Relaxed surfaces of TaNbO5 (Pnma)

Miller indices refer to the conventional cell with roughly a = 12.5 Å, b = 5.8 Å, c = 7.2 Å. A slab's termination, or an adsorbate's site, needn't be the most stable one. Unless it was free, the lattice is the bulk crystal's, which may come from another functional.

A (201) slab (12 Nb, 60 O and 12 Ta atoms), relaxed in r2SCAN:
84
Lattice="5.7067 0 0 0 18.8333 0 0 0 28.8678" pbc="T T F"
O 1.458 0.2 6.54
O 1.409 10.339 7.2
O 2.96 2.409 7.792
O 5.657 2.407 7.79
Nb 1.456 1.243 7.875
O 2.989 5.101 7.984
O 5.627 5.1 7.962
Ta 4.31 3.632 8.377
O 1.451 7.763 8.643
Ta 1.449 5.885 8.658
Nb 1.448 9.747 8.79
O 4.296 16.04 9.491
O 1.459 0.272 9.558
O 2.962 10.482 9.646
O 5.683 10.477 9.718
O 4.317 3.396 10.157
O 4.311 13.036 10.181
O 1.431 5.348 10.375
Nb 4.292 11.275 10.803
Ta 4.301 14.912 10.807
Ta 1.5 0.459 11.429
O 3.033 1.395 11.81
O 0.109 15.281 11.838
O 2.79 15.276 11.843
O 0.061 1.537 11.852
O 4.266 9.474 11.889
Nb 4.337 2.915 12.22
O 2.929 6.813 12.172
O 0.231 7.021 12.196
O 2.88 11.806 12.166
O 5.639 11.805 12.238
O 2.798 4.065 12.378
O 5.647 4.269 12.408
Nb 1.486 5.429 12.397
O 1.451 17.728 12.39
Ta 4.368 7.848 12.679
Ta 1.431 12.169 13.223
Nb 1.446 15.846 13.189
O 1.442 13.898 13.794
O 4.321 2.529 14.093
O 1.488 5.605 14.325
O 0.023 16.229 14.433
O 2.876 16.223 14.435
O 4.341 8.014 14.543
O 1.468 11.09 14.774
O 4.295 18.553 15.073
Ta 4.284 1.449 15.644
Nb 4.299 16.605 15.678
Ta 1.515 5.771 16.189
Nb 4.34 8.189 16.471
O 2.793 9.349 16.46
O 5.652 9.554 16.49
O 4.305 14.724 16.478
O 2.786 1.814 16.629
Nb 1.484 10.704 16.648
O 0.026 1.813 16.701
O 3.084 6.597 16.672
O 0.075 6.806 16.696
O 1.412 4.145 16.979
O 2.915 12.082 17.016
O 2.963 17.17 17.03
O 5.644 17.176 17.025
O 0.18 12.224 17.058
Ta 4.353 13.159 17.438
Nb 1.439 2.343 18.065
Ta 1.448 17.539 18.06
O 4.285 8.27 18.493
O 1.458 0.583 18.687
O 1.464 10.223 18.711
O 0.109 3.136 19.222
O 2.829 3.141 19.15
O 4.312 13.346 19.31
O 1.443 16.412 19.376
Nb 4.302 3.872 20.078
O 4.304 5.855 20.225
Ta 4.302 7.733 20.21
Ta 1.457 9.987 20.491
O 0.135 8.517 20.884
O 2.773 8.519 20.906
Nb 4.309 12.376 20.993
O 0.107 11.209 21.076
O 2.804 11.212 21.078
O 4.263 3.28 21.668
O 4.311 13.418 22.328

A (201) slab (12 Nb, 60 O and 12 Ta atoms), relaxed in r2SCAN with the first 36 atoms held:
84
Lattice="5.7067 0 0 0 18.8333 0 0 0 30.0382" pbc="T T F"
O 1.427 13.93 11.967
O 4.28 2.434 12.106
O 1.427 5.162 12.526
O 0 16.226 12.691
O 2.853 16.226 12.691
O 4.28 8.456 12.856
O 1.427 11.185 13.276
O 4.28 18.522 13.415
Ta 4.28 1.515 13.723
Nb 4.28 16.595 13.904
Ta 1.427 5.739 14.286
O 2.916 6.756 14.587
O 5.644 6.756 14.587
O 4.28 14.751 14.603
O 0.062 1.964 14.685
O 2.791 1.964 14.685
Nb 4.28 8.259 14.834
O 0 9.514 15.019
O 2.853 9.514 15.019
Nb 1.427 10.768 15.204
O 1.427 4.276 15.435
O 2.916 17.063 15.354
O 5.644 17.063 15.354
O 0.062 12.271 15.451
O 2.791 12.271 15.451
Ta 4.28 13.288 15.752
Nb 1.427 2.432 16.134
Ta 1.427 17.512 16.315
O 1.427 0.505 16.623
O 4.28 7.842 16.762
O 1.427 10.571 17.182
O 0 2.801 17.347
O 2.853 2.801 17.347
O 4.28 13.865 17.512
O 1.427 16.593 17.932
O 4.28 5.097 18.071
O 4.28 16.004 7.545
O 3.048 10.573 7.903
O 5.512 10.573 7.903
O 1.427 18.549 7.977
O 4.28 13.186 8.525
Nb 4.28 11.305 9
Ta 4.28 15.017 8.96
Ta 1.427 0.382 9.553
O 2.959 1.576 9.729
O 5.602 1.576 9.729
O 0.083 15.475 10.025
O 2.77 15.475 10.025
O 0.001 4.227 10.13
O 2.853 4.227 10.13
O 4.28 9.352 10.074
Nb 4.28 2.804 10.248
Nb 1.427 5.386 10.64
O 0.103 6.86 10.648
O 2.751 6.86 10.648
O 2.88 11.684 10.609
O 5.68 11.684 10.609
O 1.427 17.839 10.814
Ta 4.28 7.891 11.039
Nb 1.427 15.847 11.31
Ta 1.427 12.116 11.584
Ta 4.28 6.856 18.285
Nb 4.28 3.037 18.655
Ta 1.427 11.1 18.976
Nb 4.28 13.658 19.342
O 4.28 1.232 19.352
O 2.873 7.4 19.389
O 5.687 7.4 19.389
O 2.924 12.105 19.358
O 5.636 12.105 19.358
Nb 1.427 16.183 19.742
O 0.004 14.764 19.886
O 2.849 14.764 19.886
O 2.932 3.707 19.969
O 5.628 3.707 19.969
O 1.427 9.688 20.242
O 0.087 17.411 20.33
O 2.766 17.411 20.33
Nb 1.427 7.719 20.497
Ta 4.28 18.565 20.55
Ta 1.427 4.177 20.976
O 1.427 6.135 21.486
O 4.28 0.276 22.176
O 1.427 3.225 22.411

A (100) slab (4 Nb, 20 O and 4 Ta atoms), relaxed in r2SCAN:
28
Lattice="5.7067 0 0 0 7.1366 0 0 0 28.508" pbc="T T F"
O 4.28 3.528 7.613
Ta 4.28 3.943 9.282
O 0.121 4.953 9.713
O 2.733 4.953 9.713
O 4.28 2.352 10.34
Nb 1.427 5.872 10.783
O 0.05 0.073 11.075
O 2.803 0.073 11.075
Nb 4.28 1.068 11.745
O 1.427 4.866 12.361
O 2.914 2.248 12.8
O 5.646 2.248 12.8
Ta 1.427 3.18 13.277
O 4.28 7.028 13.42
O 1.427 3.46 15.088
Ta 4.28 6.748 15.231
O 0.061 5.817 15.708
O 2.793 5.817 15.708
O 4.28 1.298 16.147
Nb 1.427 4.637 16.763
O 2.903 3.641 17.433
O 5.657 3.641 17.433
Nb 4.28 2.304 17.725
O 1.427 5.92 18.168
O 2.974 1.384 18.795
O 5.586 1.384 18.795
Ta 1.427 0.375 19.226
O 1.427 7.096 20.895
